Relaxed structures from a DFT study of Hf(OMe)4 adsorbed on amorphous SiO2 with 4.1 F per nm²

They can include metastable forms and reference structures, such as a clean host or a free molecule. Learned potentials proposed many of the starting structures, and made any amorphous part.

A slab (C4F6H18HfO58Si29), relaxed in r2SCAN+rVV10 with the first 34 atoms held:
116
Lattice="12.0481 0 0 -0.1842 12.0409 0 0 0 34" pbc="T T F"
H 6.495 8.504 5
H 1.397 2.37 5.221
H 5.891 4.253 5.189
H 11.44 11.547 5.236
O 0.269 11.591 5.618
O 0.771 2.226 5.933
O 8.161 3.645 6.092
H 10.633 4.226 6.212
Si 6.606 3.958 6.436
Si 6.571 8.685 6.449
Si 0.771 0.764 6.654
O 7.192 10.182 6.744
H 2.94 4.14 6.884
Si 9.444 3.98 7.027
O 5.941 2.668 7.147
O 7.549 7.546 7.092
O 5.076 8.57 7.086
O 2.237 0.405 7.21
O 6.488 5.182 7.481
O 9.145 0.083 7.704
O 11.695 0.874 7.784
O 9.067 5.368 7.81
O 3.884 10.753 7.875
O 9.703 2.679 7.951
Si 7.654 6.183 7.968
Si 7.948 10.878 8
Si 3.326 0.06 8.346
Si 10.2 1.178 8.301
Si 4.285 9.267 8.312
O 8.806 9.659 8.647
O 2.967 8.441 8.835
O 6.863 11.426 9.101
O 5.329 9.28 9.562
O 2.308 11.819 9.685
Si 2.963 4.298 8.346
O 2.867 5.884 8.542
O 4.454 1.175 8.65
Si 5.331 2.529 8.648
O 4.36 3.769 8.971
O 1.781 3.558 9.178
O 7.24 6.492 9.482
Si 2.843 7.048 9.633
O 6.501 2.606 9.774
O 10.349 1.119 9.908
Si 9.199 9.44 10.234
O 11.654 3.356 10.533
O 1.469 6.951 10.48
O 4.183 7.006 10.559
O 10.677 9.922 10.635
Si 1.224 3.344 10.69
O 8.982 7.911 10.729
Si 7.112 11.471 10.708
O 8.972 3.182 10.775
Si 10.409 2.406 10.904
Si 7.623 7.055 10.926
Si 4.997 8.381 10.895
Si 7.55 2.415 10.978
Si 1.987 0.267 11.146
O 7.952 0.854 11.058
O 8.156 10.324 11.091
O 1.775 1.894 11.222
O 6.419 7.961 11.539
O 0.43 11.56 11.531
O 1.63 4.618 11.655
O 5.873 11.32 11.74
O 4.01 9.271 11.772
O 7.81 5.775 11.891
Si 1.112 6.177 11.864
Si 11.347 10.508 12.004
O 11.554 6.101 12.189
O 2.929 11.763 12.18
O 10.689 1.898 12.403
O 6.947 2.743 12.453
Si 3.356 10.319 12.805
O 11.86 9.255 12.874
O 10.251 11.349 12.884
O 1.683 7.123 13.065
Si 8.247 5.492 13.398
Si 5.879 11.31 13.377
Si 10.205 0.795 13.464
F 8.882 4.055 13.548
O 2.147 9.597 13.493
Si 11.014 6.205 13.713
Si 7.263 1.902 13.818
O 9.432 6.492 13.797
Si 0.969 8.481 13.792
O 8.686 1.142 13.879
F 7.107 10.464 13.886
O 4.52 10.643 13.893
O 6.145 0.755 13.971
F 11.369 4.846 14.436
F 7.033 5.635 14.37
O 11.728 7.41 14.509
F 11.086 0.948 14.762
F 7.093 2.853 15.055
O 1.118 8.803 15.498
H 8.857 10.645 15.677
H 1.736 10.776 15.753
H 3.024 9.555 15.864
C 1.988 9.777 16.105
H 9.672 4.586 16.291
Hf 11.415 8.002 16.576
O 10.372 9.582 16.561
C 9.385 10.574 16.632
H 8.355 5.705 16.716
O 10.247 6.502 16.77
C 9.385 5.416 16.945
H 9.841 11.541 16.857
H 1.831 9.709 17.18
H 8.659 10.335 17.414
H 9.425 5.065 17.98
O 0.415 7.936 18.177
H 2.193 7.767 19.19
C 1.112 7.719 19.364
H 0.876 6.733 19.777
H 0.849 8.477 20.108

A slab (C4F6H18HfO58Si29), relaxed in r2SCAN+rVV10 with the first 34 atoms held:
116
Lattice="12.0481 0 0 -0.1842 12.0409 0 0 0 34" pbc="T T F"
H 6.495 8.504 5
H 1.397 2.37 5.221
H 5.891 4.253 5.189
H 11.44 11.547 5.236
O 0.269 11.591 5.618
O 0.771 2.226 5.933
O 8.161 3.645 6.092
H 10.633 4.226 6.212
Si 6.606 3.958 6.436
Si 6.571 8.685 6.449
Si 0.771 0.764 6.654
O 7.192 10.182 6.744
H 2.94 4.14 6.884
Si 9.444 3.98 7.027
O 5.941 2.668 7.147
O 7.549 7.546 7.092
O 5.076 8.57 7.086
O 2.237 0.405 7.21
O 6.488 5.182 7.481
O 9.145 0.083 7.704
O 11.695 0.874 7.784
O 9.067 5.368 7.81
O 3.884 10.753 7.875
O 9.703 2.679 7.951
Si 7.654 6.183 7.968
Si 7.948 10.878 8
Si 3.326 0.06 8.346
Si 10.2 1.178 8.301
Si 4.285 9.267 8.312
O 8.806 9.659 8.647
O 2.967 8.441 8.835
O 6.863 11.426 9.101
O 5.329 9.28 9.562
O 2.308 11.819 9.685
Si 2.989 4.29 8.337
O 2.997 5.887 8.476
O 4.475 1.159 8.661
Si 5.356 2.518 8.658
O 4.358 3.733 8.99
O 1.771 3.605 9.169
O 7.315 6.465 9.52
Si 2.849 7.024 9.581
O 6.549 2.647 9.758
O 10.318 1.062 9.899
Si 9.199 9.498 10.22
O 1.411 6.797 10.304
O 10.686 10.026 10.479
O 11.736 3.186 10.647
O 4.133 7.036 10.586
Si 1.297 3.297 10.694
O 9.013 7.983 10.743
Si 7.101 11.502 10.707
O 9.062 3.156 10.788
Si 4.975 8.4 10.921
Si 10.438 2.271 10.984
Si 7.601 2.471 10.977
Si 7.673 7.098 10.953
Si 2.022 0.297 11.134
O 7.899 0.889 11.088
O 8.172 10.379 11.097
O 2.023 1.931 11.227
O 0.33 11.852 11.334
O 6.411 7.961 11.523
O 1.688 4.572 11.661
O 5.843 11.322 11.719
Si 1.176 6.118 11.762
Si 11.433 10.633 11.779
O 3.994 9.254 11.878
O 7.996 5.942 12.029
O 0.307 9.387 12.277
O 2.753 11.619 12.269
O 10.637 1.678 12.441
O 7.034 2.894 12.439
O 11.701 6.123 12.361
O 1.923 7.178 12.758
O 10.407 11.222 12.874
Si 3.374 10.284 12.963
Si 1.15 8.508 13.338
Si 5.903 11.417 13.357
Si 8.52 5.719 13.521
Si 10.202 0.606 13.645
F 9.153 4.279 13.643
H 1.111 1.757 13.818
Si 7.309 2.012 13.789
O 6.143 0.891 13.87
O 8.703 1.241 13.871
Si 11.283 6.558 13.883
O 9.687 6.76 13.934
O 2.292 9.503 13.895
F 7.149 10.606 13.867
O 4.567 10.747 13.939
H 11.927 3.018 14.103
O 0.037 7.888 14.359
C 0.353 2.129 14.508
F 7.343 5.856 14.539
O 11.408 1.113 14.74
F 11.679 5.389 14.866
F 7.122 2.969 15.018
F 9.651 11.578 15.091
H 3.025 0.337 15.499
H 0.813 2.358 15.467
H 9.48 8.734 16.184
H 2.897 10.811 16.323
O 1.08 11.766 16.365
C 2.475 11.818 16.367
Hf 11.225 11.795 16.492
H 10.869 7.991 17.009
C 10.135 8.801 17.059
O 10.783 10.038 17.099
H 3.023 0.272 17.272
O 10.883 0.988 17.839
H 9.529 8.662 17.959
H 9.747 2.284 18.942
C 10.538 1.541 19.076
H 11.404 2.033 19.528
H 10.177 0.767 19.76

A slab (C4F6H18HfO58Si29), relaxed in r2SCAN+rVV10 with the first 34 atoms held:
116
Lattice="12.0481 0 0 -0.1842 12.0409 0 0 0 34" pbc="T T F"
H 6.495 8.504 5
H 1.397 2.37 5.221
H 5.891 4.253 5.189
H 11.44 11.547 5.236
O 0.269 11.591 5.618
O 0.771 2.226 5.933
O 8.161 3.645 6.092
H 10.633 4.226 6.212
Si 6.606 3.958 6.436
Si 6.571 8.685 6.449
Si 0.771 0.764 6.654
O 7.192 10.182 6.744
H 2.94 4.14 6.884
Si 9.444 3.98 7.027
O 5.941 2.668 7.147
O 7.549 7.546 7.092
O 5.076 8.57 7.086
O 2.237 0.405 7.21
O 6.488 5.182 7.481
O 9.145 0.083 7.704
O 11.695 0.874 7.784
O 9.067 5.368 7.81
O 3.884 10.753 7.875
O 9.703 2.679 7.951
Si 7.654 6.183 7.968
Si 7.948 10.878 8
Si 3.326 0.06 8.346
Si 10.2 1.178 8.301
Si 4.285 9.267 8.312
O 8.806 9.659 8.647
O 2.967 8.441 8.835
O 6.863 11.426 9.101
O 5.329 9.28 9.562
O 2.308 11.819 9.685
Si 2.963 4.298 8.346
O 2.867 5.884 8.542
O 4.454 1.175 8.65
Si 5.331 2.529 8.648
O 4.36 3.769 8.971
O 1.782 3.558 9.178
O 7.239 6.492 9.481
Si 2.842 7.048 9.633
O 6.501 2.606 9.774
O 10.349 1.119 9.908
Si 9.198 9.44 10.234
O 11.653 3.357 10.533
O 1.468 6.95 10.48
O 4.183 7.006 10.559
O 10.678 9.921 10.636
Si 1.223 3.344 10.69
O 8.982 7.911 10.729
Si 7.112 11.47 10.708
O 8.972 3.182 10.776
Si 10.409 2.406 10.904
Si 7.622 7.055 10.926
Si 4.997 8.381 10.896
Si 7.55 2.414 10.979
Si 1.987 0.267 11.146
O 7.952 0.853 11.058
O 8.156 10.323 11.091
O 1.775 1.893 11.222
O 6.418 7.961 11.539
O 0.43 11.559 11.531
O 1.629 4.618 11.655
O 5.872 11.32 11.739
O 4.009 9.271 11.773
O 7.809 5.774 11.891
Si 1.112 6.176 11.864
Si 11.347 10.507 12.004
O 11.554 6.1 12.189
O 2.929 11.763 12.18
O 10.691 1.898 12.403
O 6.947 2.742 12.453
Si 3.355 10.319 12.806
O 11.859 9.254 12.876
O 10.251 11.349 12.884
O 1.683 7.123 13.065
Si 8.246 5.492 13.398
Si 5.878 11.309 13.376
Si 10.207 0.795 13.464
F 8.882 4.055 13.548
O 2.146 9.599 13.494
Si 11.013 6.205 13.713
Si 7.264 1.902 13.818
O 9.431 6.492 13.796
Si 0.969 8.48 13.792
O 8.687 1.142 13.878
F 7.106 10.461 13.884
O 4.519 10.643 13.893
O 6.146 0.754 13.972
F 11.368 4.847 14.436
F 7.032 5.634 14.37
O 11.727 7.41 14.509
F 11.087 0.947 14.762
F 7.094 2.852 15.055
O 1.122 8.796 15.499
H 8.893 10.654 15.61
H 1.756 10.764 15.759
H 3.035 9.532 15.865
C 2.001 9.763 16.109
H 9.678 4.586 16.299
Hf 11.413 8.005 16.576
O 10.368 9.584 16.551
C 9.361 10.557 16.593
H 8.355 5.702 16.71
O 10.243 6.506 16.77
C 9.385 5.418 16.946
H 9.785 11.522 16.881
H 1.844 9.693 17.183
H 8.59 10.278 17.317
H 9.42 5.073 17.984
O 0.399 7.948 18.186
H 2.155 7.791 19.237
C 1.072 7.745 19.389
H 0.827 6.764 19.808
H 0.793 8.511 20.118

A slab (C4F6H18HfO58Si29), relaxed in r2SCAN+rVV10 with the first 34 atoms held:
116
Lattice="12.0481 0 0 -0.1842 12.0409 0 0 0 34" pbc="T T F"
H 6.495 8.504 5
H 1.397 2.37 5.221
H 5.891 4.253 5.189
H 11.44 11.547 5.236
O 0.269 11.591 5.618
O 0.771 2.226 5.933
O 8.161 3.645 6.092
H 10.633 4.226 6.212
Si 6.606 3.958 6.436
Si 6.571 8.685 6.449
Si 0.771 0.764 6.654
O 7.192 10.182 6.744
H 2.94 4.14 6.884
Si 9.444 3.98 7.027
O 5.941 2.668 7.147
O 7.549 7.546 7.092
O 5.076 8.57 7.086
O 2.237 0.405 7.21
O 6.488 5.182 7.481
O 9.145 0.083 7.704
O 11.695 0.874 7.784
O 9.067 5.368 7.81
O 3.884 10.753 7.875
O 9.703 2.679 7.951
Si 7.654 6.183 7.968
Si 7.948 10.878 8
Si 3.326 0.06 8.346
Si 10.2 1.178 8.301
Si 4.285 9.267 8.312
O 8.806 9.659 8.647
O 2.967 8.441 8.835
O 6.863 11.426 9.101
O 5.329 9.28 9.562
O 2.308 11.819 9.685
Si 2.989 4.29 8.337
O 2.997 5.887 8.476
O 4.475 1.159 8.661
Si 5.356 2.518 8.658
O 4.358 3.733 8.99
O 1.771 3.605 9.169
O 7.315 6.466 9.52
Si 2.849 7.024 9.581
O 6.549 2.647 9.757
O 10.318 1.062 9.899
Si 9.199 9.498 10.22
O 1.411 6.797 10.304
O 10.686 10.025 10.478
O 11.736 3.185 10.647
O 4.133 7.036 10.586
Si 1.297 3.297 10.694
O 9.012 7.983 10.743
Si 7.101 11.502 10.707
O 9.062 3.155 10.789
Si 4.974 8.4 10.921
Si 10.438 2.271 10.985
Si 7.6 2.471 10.977
Si 7.672 7.098 10.953
Si 2.021 0.297 11.134
O 7.898 0.889 11.088
O 8.172 10.379 11.097
O 2.022 1.93 11.228
O 0.329 11.852 11.333
O 6.411 7.961 11.523
O 1.687 4.572 11.661
O 5.842 11.322 11.719
Si 1.175 6.119 11.761
Si 11.433 10.632 11.778
O 3.994 9.254 11.878
O 7.995 5.941 12.028
O 0.307 9.387 12.277
O 2.752 11.619 12.269
O 10.638 1.677 12.442
O 7.032 2.894 12.437
O 11.7 6.124 12.359
O 1.922 7.177 12.758
O 10.405 11.222 12.873
Si 3.373 10.284 12.963
Si 1.149 8.507 13.338
Si 5.902 11.417 13.356
Si 8.518 5.719 13.521
Si 10.199 0.605 13.644
F 9.15 4.279 13.644
H 1.105 1.749 13.822
Si 7.307 2.013 13.787
O 6.141 0.892 13.869
O 8.701 1.243 13.868
Si 11.281 6.558 13.881
O 9.685 6.76 13.932
O 2.291 9.502 13.895
F 7.148 10.606 13.867
O 4.566 10.747 13.939
H 11.926 3.013 14.116
O 0.035 7.888 14.358
C 0.351 2.12 14.515
F 7.341 5.858 14.539
O 11.402 1.106 14.743
F 11.678 5.388 14.864
F 7.12 2.97 15.017
F 9.64 11.574 15.086
H 3.013 0.316 15.515
H 0.813 2.342 15.475
H 9.424 8.776 16.137
H 2.879 10.785 16.331
O 1.064 11.743 16.373
C 2.46 11.793 16.379
Hf 11.208 11.785 16.493
H 10.781 7.981 16.969
C 10.068 8.81 17.023
O 10.749 10.029 17.092
H 3.006 0.242 17.288
O 10.864 0.975 17.842
H 9.445 8.674 17.912
H 9.679 2.227 18.946
C 10.488 1.504 19.081
H 11.335 2.013 19.549
H 10.142 0.712 19.751

A slab (C4F6H18HfO58Si29), relaxed in r2SCAN+rVV10 with the first 34 atoms held:
116
Lattice="12.0481 0 0 -0.1842 12.0409 0 0 0 34" pbc="T T F"
H 6.495 8.504 5
H 1.397 2.37 5.221
H 5.891 4.253 5.189
H 11.44 11.547 5.236
O 0.269 11.591 5.618
O 0.771 2.226 5.933
O 8.161 3.645 6.092
H 10.633 4.226 6.212
Si 6.606 3.958 6.436
Si 6.571 8.685 6.449
Si 0.771 0.764 6.654
O 7.192 10.182 6.744
H 2.94 4.14 6.884
Si 9.444 3.98 7.027
O 5.941 2.668 7.147
O 7.549 7.546 7.092
O 5.076 8.57 7.086
O 2.237 0.405 7.21
O 6.488 5.182 7.481
O 9.145 0.083 7.704
O 11.695 0.874 7.784
O 9.067 5.368 7.81
O 3.884 10.753 7.875
O 9.703 2.679 7.951
Si 7.654 6.183 7.968
Si 7.948 10.878 8
Si 3.326 0.06 8.346
Si 10.2 1.178 8.301
Si 4.285 9.267 8.312
O 8.806 9.659 8.647
O 2.967 8.441 8.835
O 6.863 11.426 9.101
O 5.329 9.28 9.562
O 2.308 11.819 9.685
Si 2.994 4.295 8.339
O 2.943 5.89 8.472
O 4.463 1.17 8.658
Si 5.35 2.521 8.655
O 4.383 3.762 8.98
O 1.814 3.578 9.19
O 7.284 6.469 9.504
Si 2.846 7.025 9.587
O 6.535 2.604 9.769
O 10.358 1.119 9.906
Si 9.188 9.458 10.224
O 1.441 6.859 10.363
O 4.172 6.992 10.539
O 10.661 9.996 10.544
O 11.733 3.311 10.586
Si 1.306 3.347 10.72
O 9 7.938 10.738
Si 7.11 11.479 10.704
O 9.023 3.178 10.779
Si 10.456 2.39 10.92
Si 7.652 7.063 10.946
Si 4.983 8.362 10.894
Si 7.593 2.424 10.974
Si 1.99 0.269 11.142
O 7.963 0.853 11.063
O 8.143 10.326 11.095
O 1.913 1.907 11.246
O 0.338 11.728 11.428
O 6.412 7.947 11.528
O 1.727 4.626 11.666
O 5.853 11.329 11.717
Si 1.17 6.19 11.823
O 3.973 9.195 11.828
Si 11.363 10.573 11.886
O 7.915 5.848 11.971
O 11.644 6.014 12.245
O 2.79 11.58 12.213
O 10.708 1.859 12.417
O 7.003 2.768 12.45
O 0.027 9.306 12.568
O 1.76 7.279 12.878
Si 3.364 10.226 12.898
O 10.277 11.299 12.877
Si 5.905 11.335 13.353
Si 10.218 0.749 13.465
Si 8.398 5.549 13.465
F 8.976 4.083 13.561
Si 0.896 8.529 13.726
Si 7.299 1.913 13.809
Si 11.197 6.196 13.799
O 6.154 0.785 13.936
O 8.702 1.112 13.876
H 3.435 1.647 13.887
O 9.61 6.505 13.897
O 2.311 9.492 13.898
F 7.15 10.508 13.85
O 4.57 10.645 13.891
H 1.762 2.019 14.37
F 7.202 5.702 14.46
O -0.064 7.396 14.49
F 11.498 4.854 14.574
C 2.714 1.597 14.708
F 11.095 0.866 14.771
H 10.393 9.411 14.894
F 7.138 2.857 15.048
O 2.537 0.269 15.113
O 0.394 9.623 15.128
H 3.09 2.201 15.538
H 4.824 8.342 15.678
C 11.116 9.594 15.688
Hf 2.017 10.649 15.974
H 10.923 10.566 16.139
H 11.043 8.807 16.436
H 5.574 9.724 16.498
C 4.759 8.997 16.553
O 3.521 9.645 16.598
H 4.894 8.39 17.453
O 1.071 11.08 17.569
H 0.217 0.598 18.413
C 0.294 11.594 18.607
H 11.418 11.019 18.713
H 0.841 11.54 19.553

A slab (C4F6H18HfO58Si29), relaxed in r2SCAN+rVV10 with the first 34 atoms held:
116
Lattice="12.0481 0 0 -0.1842 12.0409 0 0 0 34" pbc="T T F"
H 6.495 8.504 5
H 1.397 2.37 5.221
H 5.891 4.253 5.189
H 11.44 11.547 5.236
O 0.269 11.591 5.618
O 0.771 2.226 5.933
O 8.161 3.645 6.092
H 10.633 4.226 6.212
Si 6.606 3.958 6.436
Si 6.571 8.685 6.449
Si 0.771 0.764 6.654
O 7.192 10.182 6.744
H 2.94 4.14 6.884
Si 9.444 3.98 7.027
O 5.941 2.668 7.147
O 7.549 7.546 7.092
O 5.076 8.57 7.086
O 2.237 0.405 7.21
O 6.488 5.182 7.481
O 9.145 0.083 7.704
O 11.695 0.874 7.784
O 9.067 5.368 7.81
O 3.884 10.753 7.875
O 9.703 2.679 7.951
Si 7.654 6.183 7.968
Si 7.948 10.878 8
Si 3.326 0.06 8.346
Si 10.2 1.178 8.301
Si 4.285 9.267 8.312
O 8.806 9.659 8.647
O 2.967 8.441 8.835
O 6.863 11.426 9.101
O 5.329 9.28 9.562
O 2.308 11.819 9.685
Si 2.926 4.27 8.337
O 2.957 5.87 8.458
Si 5.313 2.529 8.623
O 4.477 1.151 8.652
O 4.293 3.711 8.995
O 1.697 3.56 9.148
O 7.377 6.43 9.545
O 6.572 2.698 9.609
Si 2.877 7.011 9.569
O 10.263 1.083 9.915
Si 9.252 9.551 10.219
O 1.481 6.748 10.349
O 4.194 7.011 10.529
O 10.779 9.916 10.54
Si 1.292 3.216 10.695
O 9.004 3.244 10.73
O 9.009 8.053 10.748
Si 7.139 11.582 10.703
O 11.723 3.104 10.77
Si 7.514 2.609 10.896
Si 5.011 8.378 10.906
Si 10.331 2.304 10.995
Si 7.716 7.11 10.961
O 7.751 1.027 11.145
O 8.337 10.572 11.075
Si 2.05 0.238 11.165
O 2.027 1.863 11.21
O 0.373 11.733 11.387
O 6.45 7.966 11.502
O 1.794 4.463 11.628
O 5.902 11.257 11.698
Si 1.311 6.003 11.779
Si 11.727 10.346 11.775
O 4.063 9.181 11.921
O 0.729 9.12 11.978
O 8.107 6.066 12.136
O 6.755 3.242 12.177
O 2.866 11.542 12.201
O 11.836 5.989 12.369
O 10.229 1.74 12.493
O 2.125 6.974 12.813
H 9.726 9.004 13.024
Si 3.458 10.248 12.972
O 11 10.659 13.213
Si 1.371 8.36 13.272
Si 5.833 11.648 13.283
O 5.774 1.174 13.494
Si 6.656 2.523 13.627
Si 8.376 6.264 13.71
C 9.942 9.808 13.728
H 3.229 1.6 13.797
Si 11.488 6.421 13.901
O 2.405 9.427 13.903
H 9.06 10.419 13.865
O 4.636 10.796 13.93
Si 9.723 1.955 14.024
H 1.919 2.775 14.02
F 7.177 11.241 13.992
O 1.357 0.784 14.1
O 8.122 2.146 14.141
O 9.906 6.551 14.069
F 7.544 7.483 14.25
O 0.164 7.841 14.227
C 2.308 1.806 14.347
F 10.351 3.344 14.474
F 7.917 4.981 14.475
F 5.854 3.434 14.614
H 10.279 9.38 14.668
O 10.219 0.757 14.925
F 0.013 5.37 14.916
Hf 12.043 0.004 15.255
H 2.547 1.869 15.413
O 0.077 10.244 15.908
H 1.545 8.978 16.595
O 0.374 1.012 16.819
C 0.571 9.381 16.892
H -0.115 8.54 17.038
H 11.278 2.561 17.542
H 0.98 2.854 17.495
C 0.212 2.099 17.686
H 0.689 9.905 17.847
H 0.298 1.768 18.724
